Relaxed crystal structures

MnInSi (P4/nmm), relaxed in r2SCAN:
{"group": "P4/nmm", "origin": 2, "cell": {"a": 3.534, "c": 8.024}, "sites": [["Mn", "2c", 0.25, 0.25, 0.2094], ["In", "2c", 0.25, 0.25, 0.6204], ["Si", "2a", 0.75, 0.25, 0]]}

MnInSi (P4/nmm), relaxed in r2SCAN:
{"group": "P4/nmm", "origin": 2, "cell": {"a": 4.077, "c": 6.185}, "sites": [["Mn", "2a", 0.75, 0.25, 0], ["In", "2c", 0.25, 0.25, 0.3279], ["Si", "2c", 0.25, 0.25, 0.762]]}

MnInSi (P21), relaxed in r2SCAN:
{"group": "P2_1", "cell": {"a": 4.513, "b": 4.518, "c": 15.358, "beta": 92.42}, "sites": [["Mn", "2a", 0.1414, 0.637, 0.0335], ["Mn", "2a", 0.6468, 0.8535, 0.1187], ["Mn", "2a", 0.3763, 0.3922, 0.1814], ["Si", "2a", 0.3515, 0.1525, 0.0266], ["Si", "2a", 0.8533, 0.3321, 0.1198], ["Si", "2a", 0.1616, 0.9016, 0.1773], ["In", "2a", 0.8057, 0.6373, 0.2941], ["In", "2a", 0.2953, 0.1905, 0.3497], ["In", "2a", 0.7695, -0.0929, 0.4683]]}

MnInSi (Pnma), relaxed in r2SCAN:
{"group": "Pnma", "cell": {"a": 7.113, "b": 4.09, "c": 7.32}, "sites": [["In", "4c", 0.0187, 0.25, 0.6815], ["Mn", "4c", 0.1212, 0.25, 0.0659], ["Si", "4c", 0.759, 0.25, 0.112]]}

MnInSi (P21), relaxed in r2SCAN:
{"group": "P2_1", "cell": {"a": 4.576, "b": 4.568, "c": 15.33, "beta": 83.89}, "sites": [["Mn", "2a", 0.8776, 0.139, 0.0445], ["Mn", "2a", 0.3469, 0.8717, 0.116], ["Mn", "2a", 0.5265, 0.3838, 0.2001], ["Si", "2a", 0.3882, 0.3579, 0.0486], ["Si", "2a", 0.8513, 0.6544, 0.098], ["Si", "2a", 0.0369, 0.2612, 0.1894], ["In", "2a", 0.6036, 0.8882, 0.2903], ["In", "2a", 0.0968, 0.4943, 0.3545], ["In", "2a", 0.7049, 0.5174, 0.5236]]}

MnInSi (P21), relaxed in r2SCAN:
{"group": "P2_1", "cell": {"a": 4.55, "b": 4.551, "c": 63.476, "beta": 88.33}, "sites": [["Mn", "2a", 0.1357, 0.639, 0.008], ["Mn", "2a", 0.6277, 0.8603, 0.028], ["Mn", "2a", 0.3431, 0.3603, 0.0439], ["Mn", "2a", 0.8351, 0.1388, 0.0639], ["Mn", "2a", 0.1067, 0.6388, 0.0798], ["Mn", "2a", 0.5986, 0.8598, 0.0998], ["Mn", "2a", 0.3143, 0.3599, 0.1158], ["Mn", "2a", 0.8059, 0.1387, 0.1358], ["Mn", "2a", 0.0769, 0.6373, 0.1515], ["Mn", "2a", 0.57, 0.8608, 0.1717], ["Mn", "2a", 0.2836, 0.3568, 0.1878], ["Mn", "2a", 0.7826, 0.1372, 0.208], ["Mn", "2a", 0.0554, 0.6053, 0.2228], ["Si", "2a", 0.3426, 0.1545, 0.0069], ["Si", "2a", 0.8336, 0.3448, 0.0291], ["Si", "2a", 0.1373, 0.8449, 0.0428], ["Si", "2a", 0.6283, 0.6543, 0.065], ["Si", "2a", 0.3135, 0.1543, 0.0787], ["Si", "2a", 0.8045, 0.3446, 0.101], ["Si", "2a", 0.1083, 0.8448, 0.1146], ["Si", "2a", 0.5988, 0.6536, 0.1369], ["Si", "2a", 0.2842, 0.1532, 0.1506], ["Si", "2a", 0.7753, 0.3473, 0.1732], ["Si", "2a", 0.0778, 0.8421, 0.1861], ["Si", "2a", 0.5768, 0.6581, 0.209], ["Si", "2a", 0.2703, 0.0997, 0.2223], ["In", "2a", 0.6298, 0.3578, 0.2517], ["In", "2a", 0.127, 0.8242, 0.2624], ["In", "2a", 0.8025, 1.1527, 0.2976], ["In", "2a", 0.3222, 0.6253, 0.3043], ["In", "2a", 0.8048, 0.6241, 0.3407], ["In", "2a", 0.3008, 1.1204, 0.3401], ["In", "2a", 0.7904, 1.1344, 0.3794], ["In", "2a", 0.2895, 0.6341, 0.3819], ["In", "2a", 0.776, 0.6377, 0.4207], ["In", "2a", 0.2754, 1.137, 0.4203], ["In", "2a", 0.7621, 1.1352, 0.4595], ["In", "2a", 0.2618, 0.6345, 0.4609], ["In", "2a", 0.7499, 0.6338, 0.5002]]}

MnInSi (P-1), relaxed in r2SCAN:
{"group": "P-1", "cell": {"a": 4.537, "b": 4.585, "c": 39.676, "alpha": 91.24, "beta": 90.99, "gamma": 89.8}, "sites": [["Mn", "2i", 0.1289, 0.0055, 0.3399], ["Mn", "2i", 0.1363, 0.4846, 0.5701], ["Mn", "2i", 0.1483, 0.0211, 0.455], ["Mn", "2i", 0.1617, 0.517, 0.6873], ["Mn", "2i", 0.3297, 0.7245, 0.2825], ["Mn", "2i", 0.3607, 0.7325, 0.3978], ["Mn", "2i", 0.3581, 0.7553, 0.5129], ["Mn", "2i", 0.3653, 0.7701, 0.6274], ["In", "2i", 0.1933, 0.4089, 0.7565], ["In", "2i", 0.2149, 0.7659, 0.819], ["In", "2i", 0.2257, 0.268, 0.873], ["In", "2i", 0.2402, 0.7253, 0.9392], ["In", "2i", 0.2505, 0.2487, 1.0008], ["In", "2i", 0.2608, 0.7756, 0.0669], ["In", "2i", 0.2759, 0.2482, 0.1268], ["In", "2i", 0.2931, 0.9568, 0.2172], ["Si", "2i", 0.1552, 0.217, 0.396], ["Si", "2i", 0.1485, 0.2734, 0.5101], ["Si", "2i", 0.1579, 0.2852, 0.6256], ["Si", "2i", 0.2635, 0.2258, 0.2836], ["Si", "2i", 0.3286, 0.5182, 0.3391], ["Si", "2i", 0.3395, 0.9714, 0.568], ["Si", "2i", 0.352, 1.0144, 0.6815], ["Si", "2i", 0.353, 0.5377, 0.4536]]}
